Relaxed structures: Pmmn Cu3Ge(001) on Fm-3m Au(100)

4 cells of Cu3Ge(001) on 10 of Au(100), with [100] along [001]; the film is strained by −1.1% and −1.5% in the plane and +1.7% along its normal. The learned potential PET-MAD placed the film on the substrate, for up to three pairs of terminations. DFT then relaxed up to 6 Å on each side of the interface, with the rest of the substrate held and the rest of the film rigid, and the same atoms of each slab alone.

The interface (60 Au, 72 Cu and 24 Ge atoms), relaxed in r2SCAN+rVV10:
156
Lattice="2.9074 2.9074 0 -14.5368 14.5368 0 0 0 38.4" pbc="T T F"
Au -1.451 4.355 7.035
Au 1.456 4.355 7.035
Au -4.358 7.262 7.035
Au -1.451 7.262 7.035
Au -7.266 10.17 7.035
Au -4.358 10.17 7.035
Au -10.173 13.077 7.035
Au -7.266 13.077 7.035
Au -13.08 15.984 7.035
Au -10.173 15.984 7.035
Au 0.001 2.9 9.072
Au -2.906 5.807 9.072
Au 0.001 5.807 9.072
Au -5.814 8.715 9.072
Au -2.906 8.715 9.072
Au -8.721 11.622 9.072
Au -5.814 11.622 9.072
Au -11.629 14.529 9.072
Au -8.721 14.529 9.072
Au -11.629 17.437 9.072
Au -1.447 1.457 11.14
Au -4.354 4.364 11.14
Au -1.447 4.364 11.14
Au -7.262 7.271 11.14
Au -4.354 7.271 11.14
Au -10.169 10.179 11.14
Au -7.262 10.179 11.14
Au -13.076 13.086 11.14
Au -10.169 13.086 11.14
Au -13.076 15.993 11.14
Au -0.048 2.922 13.181
Au -5.741 5.834 13.189
Au -2.876 5.816 13.229
Au -0.029 5.836 13.215
Au -8.7 8.793 13.189
Au -5.769 8.765 13.164
Au -8.718 11.658 13.23
Au -11.612 14.485 13.181
Au -8.697 14.505 13.215
Au -11.652 17.418 13.155
Au 1.396 1.393 15.114
Au 1.373 4.355 15.214
Au -7.176 7.358 15.169
Au -4.251 7.374 15.216
Au -7.16 10.281 15.217
Au -10.179 15.906 15.214
Au -1.506 4.326 15.343
Au -4.297 4.367 15.348
Au -10.167 10.235 15.349
Au -10.208 13.027 15.343
Au 2.775 2.773 17.136
Au -5.689 6.05 17.166
Au -8.484 8.842 17.166
Au 0.047 2.697 17.336
Au -11.838 14.581 17.334
Au -0.064 5.566 17.414
Au -8.971 14.467 17.416
Au -2.8 5.987 17.503
Au -8.548 11.731 17.501
Au -5.505 9.026 17.555
Cu -6.823 7.713 19.254
Cu 0.665 0.665 19.372
Cu -3.087 4.248 19.429
Cu -10.288 11.451 19.43
Ge -1.274 2.448 19.455
Ge -4.856 5.986 19.493
Ge -8.55 9.68 19.491
Ge -12.088 13.262 19.455
Cu 1.166 3.006 19.975
Cu -4.406 8.335 20.033
Cu -6.201 10.131 20.031
Cu -11.53 15.702 19.974
Cu -0.706 4.782 20.055
Cu -2.533 6.589 20.131
Cu -7.946 12.004 20.13
Cu -9.754 13.831 20.056
Cu -0.3 1.502 21.568
Cu -2.141 3.326 21.63
Cu -5.842 6.919 21.573
Cu -7.617 8.695 21.572
Cu -11.21 12.396 21.631
Cu -13.033 14.236 21.567
Cu -3.976 5.101 21.673
Cu -9.434 10.56 21.672
Ge 2.043 2.043 22.272
Ge -1.599 5.662 22.348
Ge -5.261 9.275 22.331
Ge -8.874 12.936 22.348
Cu 0.24 3.854 22.355
Cu -3.465 7.479 22.378
Cu -7.057 11.072 22.378
Cu -10.682 14.776 22.355
Cu 0.575 0.574 23.866
Ge -1.228 2.388 23.899
Cu -3.053 4.202 23.911
Ge -4.888 6.022 23.914
Cu -6.697 7.838 23.881
Ge -8.514 9.648 23.914
Cu -10.332 11.481 23.911
Ge -12.148 13.307 23.899
Cu 1.115 2.938 24.666
Cu -0.694 4.749 24.668
Cu -2.519 6.572 24.666
Cu -4.328 8.383 24.668
Cu -6.154 10.207 24.666
Cu -7.962 12.017 24.668
Cu -9.788 13.841 24.666
Cu -11.596 15.651 24.668
Cu -0.329 1.478 26.155
Cu -2.156 3.304 26.158
Cu -3.963 5.112 26.155
Cu -5.79 6.938 26.158
Cu -7.597 8.746 26.155
Cu -9.425 10.572 26.158
Cu -11.231 12.38 26.155
Cu -13.059 14.207 26.158
Ge 2.03 2.027 26.859
Cu 0.212 3.844 26.933
Ge -1.604 5.662 26.859
Cu -3.422 7.478 26.933
Ge -5.238 9.296 26.859
Cu -7.056 11.112 26.933
Ge -8.873 12.93 26.859
Cu -10.69 14.747 26.933
Cu 0.574 0.571 28.407
Ge -1.243 2.388 28.443
Cu -3.06 4.206 28.407
Ge -4.877 6.022 28.443
Cu -6.694 7.84 28.407
Ge -8.511 9.657 28.443
Cu -10.328 11.474 28.407
Ge -12.145 13.291 28.443
Cu 1.129 2.924 29.147
Cu -0.708 4.761 29.149
Cu -2.505 6.558 29.147
Cu -4.342 8.395 29.149
Cu -6.139 10.192 29.147
Cu -7.976 12.029 29.149
Cu -9.773 13.826 29.147
Cu -11.61 15.663 29.149
Cu -0.319 1.466 30.679
Cu -2.161 3.309 30.681
Cu -3.953 5.1 30.679
Cu -5.795 6.944 30.681
Cu -7.587 8.734 30.679
Cu -9.43 10.578 30.681
Cu -11.222 12.369 30.679
Cu -13.064 14.212 30.681
Cu 0.214 3.841 31.318
Cu -3.42 7.475 31.318
Cu -7.054 11.11 31.318
Cu -10.689 14.744 31.318
Ge -1.605 5.66 31.408
Ge -5.239 9.294 31.408
Ge -8.873 12.929 31.408
Ge -12.507 16.563 31.408

The strained slab of Pmmn Cu3Ge(001) alone (72 Cu and 24 Ge atoms), relaxed in r2SCAN+rVV10:
96
Lattice="2.9074 2.9074 0 -14.5368 14.5368 0 0 0 25.6" pbc="T T F"
Ge -1.237 2.398 6.718
Ge -4.87 6.032 6.717
Ge -8.505 9.667 6.717
Ge -12.139 13.3 6.718
Cu 0.58 0.58 6.846
Cu -3.054 4.215 6.847
Cu -6.688 7.849 6.846
Cu -10.322 11.483 6.847
Cu 1.106 2.962 7.469
Cu -0.673 4.741 7.469
Cu -2.527 6.596 7.47
Cu -4.307 8.376 7.469
Cu -6.161 10.23 7.468
Cu -7.941 12.009 7.47
Cu -9.796 13.864 7.469
Cu -11.575 15.643 7.469
Cu -0.339 1.5 9.003
Cu -2.135 3.296 9.004
Cu -3.973 5.134 9.004
Cu -5.769 6.931 9.003
Cu -7.607 8.768 9.003
Cu -9.403 10.564 9.004
Cu -11.241 12.402 9.004
Cu -13.037 14.198 9.003
Ge 2.034 2.034 9.695
Ge -1.6 5.669 9.696
Ge -5.234 9.303 9.695
Ge -8.868 12.937 9.696
Cu 0.217 3.852 9.77
Cu -3.418 7.487 9.77
Cu -7.051 11.12 9.77
Cu -10.686 14.755 9.77
Cu 0.581 0.581 11.265
Ge -1.237 2.399 11.332
Cu -3.054 4.215 11.266
Ge -4.871 6.033 11.332
Cu -6.688 7.849 11.265
Ge -8.505 9.667 11.332
Cu -10.322 11.483 11.266
Ge -12.14 13.301 11.332
Cu 1.121 2.947 12.054
Cu -0.687 4.757 12.056
Cu -2.513 6.581 12.054
Cu -4.321 8.391 12.056
Cu -6.147 10.215 12.054
Cu -7.956 12.025 12.056
Cu -9.781 13.85 12.054
Cu -11.59 15.66 12.056
Cu -0.323 1.486 13.543
Cu -2.15 3.313 13.546
Cu -3.957 5.12 13.543
Cu -5.784 6.947 13.546
Cu -7.591 8.755 13.543
Cu -9.418 10.581 13.546
Cu -11.225 12.389 13.543
Cu -13.053 14.215 13.546
Ge 2.036 2.036 14.247
Ge -1.598 5.67 14.247
Ge -5.232 9.305 14.247
Ge -8.866 12.939 14.247
Cu 0.218 3.853 14.321
Cu -3.416 7.487 14.321
Cu -7.05 11.121 14.321
Cu -10.684 14.755 14.321
Cu 0.58 0.58 15.795
Ge -1.236 2.397 15.831
Cu -3.054 4.214 15.795
Ge -4.87 6.031 15.831
Cu -6.688 7.848 15.795
Ge -8.505 9.665 15.831
Cu -10.322 11.482 15.795
Ge -12.139 13.299 15.831
Cu 1.136 2.932 16.536
Cu -0.701 4.769 16.537
Cu -2.499 6.566 16.536
Cu -4.335 8.403 16.537
Cu -6.133 10.2 16.536
Cu -7.97 12.037 16.537
Cu -9.767 13.835 16.536
Cu -11.604 15.672 16.537
Cu -0.313 1.475 18.067
Cu -2.155 3.318 18.069
Cu -3.947 5.109 18.067
Cu -5.789 6.952 18.069
Cu -7.581 8.743 18.067
Cu -9.423 10.586 18.069
Cu -11.215 12.377 18.067
Cu -13.057 14.22 18.069
Cu 0.22 3.85 18.706
Cu -3.414 7.484 18.706
Cu -7.048 11.118 18.706
Cu -10.682 14.752 18.706
Ge 2.036 2.035 18.797
Ge -1.598 5.669 18.797
Ge -5.232 9.303 18.797
Ge -8.867 12.937 18.797

The interface (60 Au, 72 Cu and 24 Ge atoms), relaxed in r2SCAN+rVV10:
156
Lattice="2.9074 2.9074 0 -14.5368 14.5368 0 0 0 38.4" pbc="T T F"
Au -1.451 4.355 7.093
Au 1.456 4.355 7.093
Au -4.358 7.262 7.093
Au -1.451 7.262 7.093
Au -7.266 10.17 7.093
Au -4.358 10.17 7.093
Au -10.173 13.077 7.093
Au -7.266 13.077 7.093
Au -13.08 15.984 7.093
Au -10.173 15.984 7.093
Au 0.001 2.9 9.13
Au -2.906 5.807 9.13
Au 0.001 5.807 9.13
Au -5.814 8.715 9.13
Au -2.906 8.715 9.13
Au -8.721 11.622 9.13
Au -5.814 11.622 9.13
Au -11.629 14.529 9.13
Au -8.721 14.529 9.13
Au -11.629 17.437 9.13
Au -1.447 1.457 11.198
Au -4.354 4.364 11.198
Au -1.447 4.364 11.198
Au -7.262 7.271 11.198
Au -4.354 7.271 11.198
Au -10.169 10.179 11.198
Au -7.262 10.179 11.198
Au -13.076 13.086 11.198
Au -10.169 13.086 11.198
Au -13.076 15.993 11.198
Au -2.935 2.946 13.25
Au 0.005 2.918 13.22
Au -8.72 8.73 13.221
Au -5.773 8.694 13.236
Au -14.496 14.507 13.236
Au -5.769 5.783 13.272
Au -2.914 5.824 13.286
Au -11.627 11.648 13.287
Au -8.749 11.67 13.25
Au -11.586 14.503 13.273
Au -1.451 1.475 15.18
Au -7.206 7.224 15.237
Au -7.276 10.187 15.181
Au -13.024 15.941 15.239
Au -1.479 4.405 15.305
Au -10.207 10.213 15.306
Au -4.301 7.241 15.394
Au -1.46 7.261 15.45
Au -10.136 15.943 15.395
Au -10.156 13.102 15.451
Au 0.033 2.881 17.179
Au -8.679 8.704 17.182
Au -0.041 0.072 17.272
Au -5.87 8.777 17.268
Au -2.726 2.824 17.439
Au -8.624 11.463 17.436
Au -2.888 5.726 17.463
Au -5.826 5.968 17.508
Au -11.527 11.621 17.466
Au -11.77 14.56 17.506
Cu -6.642 10.929 19.447
Cu 0.704 3.739 19.451
Cu -1.204 5.509 19.531
Cu -2.972 7.318 19.53
Cu -4.74 9.172 19.497
Cu -8.412 12.838 19.535
Cu -10.219 14.608 19.531
Cu -12.074 16.376 19.495
Cu -8.962 10.417 20.05
Ge 0.121 1.345 20.071
Cu -1.691 3.152 20.052
Ge -3.536 4.954 20.109
Cu -5.326 6.8 20.1
Ge -7.155 8.606 20.072
Ge -10.763 12.264 20.11
Cu -12.609 14.054 20.098
Cu 1.574 2.8 21.697
Ge -0.244 4.596 21.697
Cu -2.071 6.415 21.744
Ge -3.89 8.239 21.724
Cu -5.702 10.062 21.697
Ge -7.498 11.878 21.696
Cu -9.317 13.707 21.744
Ge -11.141 15.526 21.724
Cu -0.795 2.251 22.441
Cu -2.601 4.046 22.447
Cu -6.245 7.694 22.444
Cu -8.06 9.522 22.441
Cu -9.855 11.328 22.446
Cu -13.504 14.973 22.444
Cu -4.437 5.881 22.454
Cu -11.69 13.165 22.454
Cu 0.671 3.693 23.941
Cu -1.155 5.517 23.95
Cu -4.796 9.158 23.945
Cu -6.595 10.964 23.941
Cu -8.418 12.79 23.95
Cu -12.06 16.431 23.945
Cu -2.967 7.328 23.956
Cu -10.23 14.602 23.956
Ge 0.121 1.34 24.692
Cu -1.697 3.155 24.73
Ge -3.513 4.974 24.692
Cu -5.331 6.789 24.73
Ge -7.148 8.608 24.692
Cu -8.966 10.423 24.73
Ge -10.782 12.242 24.692
Cu -12.6 14.057 24.73
Cu 1.574 2.792 26.231
Cu -2.06 6.426 26.231
Cu -5.694 10.06 26.231
Cu -9.329 13.694 26.231
Ge -0.244 4.608 26.269
Ge -3.878 8.242 26.269
Ge -7.513 11.877 26.269
Ge -11.147 15.511 26.269
Cu -0.789 2.246 26.963
Cu -2.606 4.062 26.964
Cu -4.423 5.88 26.963
Cu -6.24 7.696 26.964
Cu -8.057 9.514 26.963
Cu -9.874 11.331 26.964
Cu -11.692 13.148 26.963
Cu -13.508 14.965 26.964
Cu 0.661 3.703 28.513
Cu -1.146 5.51 28.515
Cu -2.973 7.337 28.513
Cu -4.781 9.144 28.515
Cu -6.607 10.971 28.513
Cu -8.415 12.778 28.515
Cu -10.242 14.606 28.513
Cu -12.049 16.412 28.515
Ge 0.121 1.337 29.165
Cu -1.696 3.152 29.159
Ge -3.513 4.971 29.165
Cu -5.33 6.786 29.159
Ge -7.147 8.605 29.165
Cu -8.964 10.421 29.159
Ge -10.781 12.239 29.165
Cu -12.599 14.055 29.159
Cu 1.575 2.792 30.785
Cu -2.059 6.426 30.785
Cu -5.693 10.06 30.785
Cu -9.327 13.695 30.785
Ge -0.243 4.607 30.956
Ge -3.877 8.241 30.956
Ge -7.511 11.875 30.956
Ge -11.145 15.51 30.956
Cu -0.787 2.245 31.342
Cu -2.602 4.061 31.34
Cu -4.421 5.879 31.342
Cu -6.236 7.695 31.34
Cu -8.055 9.513 31.342
Cu -9.871 11.329 31.34
Cu -11.689 13.147 31.342
Cu -13.505 14.963 31.34

The strained slab of Pmmn Cu3Ge(001) alone (72 Cu and 24 Ge atoms), relaxed in r2SCAN+rVV10:
96
Lattice="2.9074 2.9074 0 -14.5368 14.5368 0 0 0 25.6" pbc="T T F"
Cu 0.671 3.696 6.918
Cu -1.143 5.51 6.917
Cu -2.963 7.33 6.918
Cu -4.777 9.144 6.918
Cu -6.598 10.964 6.918
Cu -8.412 12.778 6.917
Cu -10.232 14.598 6.918
Cu -12.046 16.412 6.917
Ge 0.127 1.332 7.277
Ge -3.507 4.966 7.277
Ge -7.141 8.6 7.277
Ge -10.775 12.234 7.277
Cu -1.69 3.149 7.456
Cu -5.324 6.783 7.457
Cu -8.959 10.417 7.456
Cu -12.593 14.052 7.457
Cu 1.581 2.785 9.106
Ge -0.237 4.603 9.077
Cu -2.054 6.419 9.106
Ge -3.871 8.237 9.077
Cu -5.688 10.054 9.106
Ge -7.505 11.871 9.077
Cu -9.322 13.688 9.106
Ge -11.139 15.506 9.077
Cu -0.777 2.236 9.758
Cu -2.604 4.062 9.759
Cu -4.411 5.869 9.759
Cu -6.238 7.697 9.759
Cu -8.045 9.504 9.759
Cu -9.873 11.331 9.759
Cu -11.679 13.138 9.759
Cu -13.507 14.966 9.759
Cu 0.676 3.691 11.3
Cu -1.15 5.516 11.301
Cu -2.958 7.325 11.301
Cu -4.784 9.15 11.301
Cu -6.592 10.959 11.301
Cu -8.418 12.784 11.301
Cu -10.226 14.593 11.301
Cu -12.052 16.419 11.301
Ge 0.127 1.334 12.015
Ge -3.507 4.968 12.015
Ge -7.141 8.602 12.015
Ge -10.776 12.236 12.015
Cu -1.691 3.149 12.053
Cu -5.325 6.783 12.053
Cu -8.959 10.417 12.053
Cu -12.594 14.051 12.053
Cu 1.58 2.786 13.554
Ge -0.238 4.602 13.592
Cu -2.054 6.42 13.554
Ge -3.872 8.236 13.592
Cu -5.688 10.054 13.554
Ge -7.507 11.87 13.592
Cu -9.323 13.688 13.554
Ge -11.141 15.505 13.592
Cu -0.783 2.24 14.286
Cu -2.599 4.056 14.287
Cu -4.417 5.874 14.286
Cu -6.234 7.69 14.287
Cu -8.051 9.508 14.286
Cu -9.868 11.324 14.287
Cu -11.686 13.142 14.286
Cu -13.502 14.959 14.287
Cu 0.667 3.697 15.836
Cu -1.14 5.504 15.837
Cu -2.967 7.331 15.836
Cu -4.774 9.138 15.837
Cu -6.601 10.965 15.836
Cu -8.409 12.772 15.837
Cu -10.236 14.6 15.836
Cu -12.043 16.406 15.837
Ge 0.128 1.331 16.488
Cu -1.69 3.146 16.482
Ge -3.507 4.965 16.488
Cu -5.324 6.78 16.482
Ge -7.141 8.599 16.488
Cu -8.958 10.415 16.482
Ge -10.775 12.233 16.488
Cu -12.593 14.049 16.482
Cu 1.581 2.786 18.108
Cu -2.053 6.42 18.108
Cu -5.687 10.054 18.108
Cu -9.321 13.688 18.108
Ge -0.237 4.601 18.279
Ge -3.871 8.235 18.279
Ge -7.505 11.869 18.279
Ge -11.139 15.504 18.279
Cu -0.781 2.239 18.665
Cu -2.596 4.055 18.663
Cu -4.415 5.873 18.665
Cu -6.23 7.689 18.663
Cu -8.049 9.507 18.665
Cu -9.865 11.323 18.663
Cu -11.683 13.141 18.665
Cu -13.499 14.957 18.663
